Relaxed structures: Fm-3m Li2O(111) on Pnna BiTaO4(010)

6 cells of Li2O(111) on 2 of BiTaO4(010), with [1-21] along [100]; the film is strained by +2.5% and +0.8% in the plane and −0.6% along its normal. The learned potential PET-MAD placed the film on the substrate, for up to three pairs of terminations. DFT then relaxed up to 6 Å on each side of the interface, with the rest of the substrate held and the rest of the film rigid, and the same atoms of each slab alone.

The interface (16 Bi, 84 Li, 106 O and 16 Ta atoms), relaxed in r2SCAN+rVV10:
222
Lattice="0 5.6338 0 -9.9259 0 0 0 0 53.76" pbc="T T F"
Bi -6.349 4.12 6.533
Bi -1.386 4.12 6.533
O -5.574 2.3 7.117
O -0.611 2.3 7.117
O -9.625 4.998 7.259
O -4.662 4.998 7.259
O -7.349 3.676 8.341
O -2.386 3.676 8.341
O -7.481 0.697 8.365
O -2.518 0.697 8.365
Ta -6.215 1.939 8.918
Ta -1.252 1.939 8.918
Ta -8.792 4.866 9.002
Ta -3.829 4.866 9.002
O -9.87 3.455 9.633
O -4.907 3.455 9.633
O -4.986 0.692 9.681
O -0.023 0.692 9.681
O -7.054 2.343 10.685
O -2.091 2.343 10.685
O -7.905 5.131 10.785
O -2.942 5.131 10.785
Bi -8.566 1.409 11.882
Bi -3.603 1.409 11.882
Bi -6.323 4.225 11.882
Bi -1.36 4.225 11.882
O -7.006 0.492 13.025
O -2.043 0.492 13.025
O -7.883 3.309 13.025
O -2.92 3.309 13.025
O -9.891 2.023 14.176
O -4.928 2.023 14.176
O -4.998 4.84 14.176
O -0.035 4.84 14.176
Ta -6.204 0.765 14.821
Ta -1.241 0.765 14.821
Ta -8.685 3.582 14.821
Ta -3.722 3.582 14.821
O -7.48 2.023 15.466
O -2.517 2.023 15.466
O -7.409 4.84 15.466
O -2.446 4.84 15.466
O -5.401 0.492 16.616
O -0.438 0.492 16.616
O -9.488 3.309 16.616
O -4.525 3.309 16.616
Bi -8.805 1.409 17.76
Bi -3.842 1.409 17.76
Bi -6.084 4.225 17.76
Bi -1.121 4.225 17.76
O -5.401 2.325 18.903
O -0.438 2.325 18.903
O -9.488 5.142 18.903
O -4.525 5.142 18.903
O -7.48 0.793 20.054
O -2.517 0.793 20.054
O -7.409 3.61 20.054
O -2.446 3.61 20.054
Ta -6.204 2.052 20.699
Ta -1.241 2.052 20.699
Ta -8.685 4.869 20.699
Ta -3.722 4.869 20.699
O -9.891 0.793 21.344
O -4.928 0.793 21.344
O -4.998 3.61 21.344
O -0.035 3.61 21.344
O -7.006 2.325 22.494
O -2.043 2.325 22.494
O -7.883 5.142 22.494
O -2.92 5.142 22.494
Bi -8.566 1.409 23.638
Bi -3.603 1.409 23.638
Bi -6.323 4.225 23.638
Bi -1.36 4.225 23.638
O -6.968 0.52 24.742
O -2.879 3.313 24.758
O -7.983 3.357 24.762
O -2.079 0.487 24.878
O -4.977 4.813 25.818
O -4.784 1.97 25.858
O -9.81 1.861 26.073
O -0.262 4.674 26.059
Ta -6.038 0.714 26.554
Ta -8.775 3.542 26.562
Ta -3.671 3.543 26.552
Ta -1.286 0.704 26.713
O -7.231 2.181 27.097
O -7.567 4.947 27.093
O -2.435 2.122 27.252
O -2.622 4.935 27.448
Li -6.484 3.74 28.047
O -4.732 3.419 28.155
O -5.449 0.421 28.341
O -0.39 0.522 28.49
O -9.178 3.15 28.506
Li -3.974 4.97 28.794
Bi -8.359 1.238 28.993
Bi -3.85 2.124 29.749
Li -1.456 5.256 29.761
Li -8.902 4.34 29.93
Li -0.611 2.464 30.246
Li -5.807 5.368 30.166
O -3.886 4.105 30.809
O -7.229 4.412 30.981
O -5.36 1.387 31.103
O -2.117 1.416 31.083
O -8.931 1.559 31.08
O -0.527 4.221 31.058
Li -5.763 3.282 31.5
Li -3.694 0.296 31.699
Li -0.474 0.444 31.656
Li -7.286 0.592 31.654
Li -8.735 3.34 31.728
Li -2.139 3.413 31.657
Li -5.442 1.427 32.985
Li -2.138 1.447 32.988
Li -8.845 1.469 33.043
Li -3.912 4.129 32.986
Li -0.503 4.248 32.988
Li -7.141 4.339 32.965
O -3.821 0.437 33.627
O -7.151 0.529 33.632
O -5.511 3.309 33.611
O -2.205 3.306 33.632
O -0.518 0.495 33.657
O -8.791 3.328 33.663
Li -3.821 2.337 34.299
Li -7.135 2.393 34.273
Li -0.535 2.382 34.308
Li -8.798 5.192 34.301
Li -5.488 5.186 34.288
Li -2.19 5.171 34.275
Li -7.144 0.485 35.598
Li -3.836 0.485 35.598
Li -0.527 0.485 35.598
Li -8.799 3.302 35.598
Li -5.49 3.302 35.598
Li -2.181 3.302 35.598
O -7.144 2.363 36.253
O -3.836 2.363 36.253
O -0.527 2.363 36.253
O -8.799 5.18 36.253
O -5.49 5.18 36.253
O -2.181 5.18 36.253
Li -8.799 1.424 36.907
Li -5.49 1.424 36.907
Li -2.181 1.424 36.907
Li -7.144 4.241 36.907
Li -3.836 4.241 36.907
Li -0.527 4.241 36.907
Li -7.144 2.363 38.217
Li -3.836 2.363 38.217
Li -0.527 2.363 38.217
Li -8.799 5.18 38.217
Li -5.49 5.18 38.217
Li -2.181 5.18 38.217
O -8.799 1.424 38.872
O -5.49 1.424 38.872
O -2.181 1.424 38.872
O -7.144 4.241 38.872
O -3.836 4.241 38.872
O -0.527 4.241 38.872
Li -7.144 0.485 39.527
Li -3.836 0.485 39.527
Li -0.527 0.485 39.527
Li -8.799 3.302 39.527
Li -5.49 3.302 39.527
Li -2.181 3.302 39.527
Li -8.799 1.424 40.837
Li -5.49 1.424 40.837
Li -2.181 1.424 40.837
Li -7.144 4.241 40.837
Li -3.836 4.241 40.837
Li -0.527 4.241 40.837
O -7.144 0.485 41.492
O -3.836 0.485 41.492
O -0.527 0.485 41.492
O -8.799 3.302 41.492
O -5.49 3.302 41.492
O -2.181 3.302 41.492
Li -7.144 2.363 42.147
Li -3.836 2.363 42.147
Li -0.527 2.363 42.147
Li -8.799 5.18 42.147
Li -5.49 5.18 42.147
Li -2.181 5.18 42.147
Li -7.143 0.478 43.444
Li -3.834 0.478 43.444
Li -0.526 0.478 43.444
Li -8.797 3.295 43.444
Li -5.489 3.295 43.444
Li -2.18 3.295 43.444
O -7.14 2.356 44.087
O -3.831 2.356 44.087
O -0.523 2.356 44.087
O -8.794 5.173 44.087
O -5.486 5.173 44.087
O -2.177 5.173 44.087
Li -8.799 1.412 44.736
Li -5.49 1.412 44.736
Li -2.181 1.412 44.736
Li -7.144 4.229 44.736
Li -3.836 4.229 44.736
Li -0.527 4.229 44.736
Li -7.141 2.349 46.038
Li -3.832 2.349 46.038
Li -0.523 2.349 46.038
Li -8.795 5.165 46.038
Li -5.486 5.165 46.038
Li -2.178 5.165 46.038
O -8.797 1.406 46.69
O -5.489 1.406 46.69
O -2.18 1.406 46.69
O -7.143 4.223 46.69
O -3.834 4.223 46.69
O -0.526 4.223 46.69
Li -7.143 0.459 47.305
Li -3.834 0.459 47.305
Li -0.526 0.459 47.305
Li -8.797 3.276 47.305
Li -5.489 3.276 47.305
Li -2.18 3.276 47.305

The strained slab of Fm-3m Li2O(111) alone (84 Li and 42 O atoms), relaxed in r2SCAN+rVV10:
126
Lattice="0 5.6338 0 -9.9259 0 0 0 0 30.24" pbc="T T F"
Li -6.982 2.524 6.688
Li -3.673 2.524 6.688
Li -0.364 2.524 6.688
Li -8.636 5.34 6.688
Li -5.327 5.34 6.688
Li -2.019 5.34 6.688
O -8.633 1.579 7.302
O -5.324 1.579 7.302
O -2.015 1.579 7.302
O -6.979 4.396 7.302
O -3.67 4.396 7.302
O -0.361 4.396 7.302
Li -6.981 0.637 7.955
Li -3.672 0.637 7.955
Li -0.364 0.637 7.955
Li -8.635 3.454 7.955
Li -5.327 3.454 7.955
Li -2.018 3.454 7.955
Li -8.635 1.571 9.256
Li -5.327 1.571 9.256
Li -2.018 1.571 9.256
Li -6.981 4.388 9.256
Li -3.672 4.388 9.256
Li -0.364 4.388 9.256
O -6.979 0.63 9.905
O -3.67 0.63 9.905
O -0.361 0.63 9.905
O -8.633 3.447 9.905
O -5.324 3.447 9.905
O -2.016 3.447 9.905
Li -6.981 2.506 10.548
Li -3.672 2.506 10.548
Li -0.364 2.506 10.548
Li -8.635 5.323 10.548
Li -5.327 5.323 10.548
Li -2.018 5.323 10.548
Li -6.981 0.623 11.845
Li -3.672 0.623 11.845
Li -0.363 0.623 11.845
Li -8.635 3.44 11.845
Li -5.327 3.44 11.845
Li -2.018 3.44 11.845
O -6.981 2.501 12.5
O -3.672 2.501 12.5
O -0.363 2.501 12.5
O -8.635 5.318 12.5
O -5.327 5.318 12.5
O -2.018 5.318 12.5
Li -8.635 1.562 13.155
Li -5.327 1.562 13.155
Li -2.018 1.562 13.155
Li -6.981 4.379 13.155
Li -3.672 4.379 13.155
Li -0.363 4.379 13.155
Li -6.981 2.501 14.464
Li -3.672 2.501 14.464
Li -0.363 2.501 14.464
Li -8.635 5.318 14.464
Li -5.327 5.318 14.464
Li -2.018 5.318 14.464
O -8.635 1.562 15.119
O -5.327 1.562 15.119
O -2.018 1.562 15.119
O -6.981 4.379 15.119
O -3.672 4.379 15.119
O -0.363 4.379 15.119
Li -6.981 0.623 15.774
Li -3.672 0.623 15.774
Li -0.363 0.623 15.774
Li -8.635 3.44 15.774
Li -5.327 3.44 15.774
Li -2.018 3.44 15.774
Li -8.635 1.562 17.084
Li -5.327 1.562 17.084
Li -2.018 1.562 17.084
Li -6.981 4.379 17.084
Li -3.672 4.379 17.084
Li -0.363 4.379 17.084
O -6.981 0.623 17.739
O -3.672 0.623 17.739
O -0.363 0.623 17.739
O -8.635 3.44 17.739
O -5.327 3.44 17.739
O -2.018 3.44 17.739
Li -6.981 2.501 18.394
Li -3.672 2.501 18.394
Li -0.363 2.501 18.394
Li -8.635 5.318 18.394
Li -5.327 5.318 18.394
Li -2.018 5.318 18.394
Li -6.98 0.616 19.691
Li -3.671 0.616 19.691
Li -0.362 0.616 19.691
Li -8.634 3.433 19.691
Li -5.325 3.433 19.691
Li -2.017 3.433 19.691
O -6.976 2.494 20.334
O -3.668 2.494 20.334
O -0.359 2.494 20.334
O -8.63 5.311 20.334
O -5.322 5.311 20.334
O -2.013 5.311 20.334
Li -8.635 1.55 20.983
Li -5.326 1.55 20.983
Li -2.018 1.55 20.983
Li -6.981 4.367 20.983
Li -3.672 4.367 20.983
Li -0.363 4.367 20.983
Li -6.977 2.487 22.285
Li -3.668 2.487 22.285
Li -0.36 2.487 22.285
Li -8.631 5.304 22.285
Li -5.323 5.304 22.285
Li -2.014 5.304 22.285
O -8.634 1.544 22.937
O -5.325 1.544 22.937
O -2.016 1.544 22.937
O -6.979 4.361 22.937
O -3.671 4.361 22.937
O -0.362 4.361 22.937
Li -6.98 0.597 23.552
Li -3.671 0.597 23.552
Li -0.362 0.597 23.552
Li -8.634 3.414 23.552
Li -5.325 3.414 23.552
Li -2.017 3.414 23.552
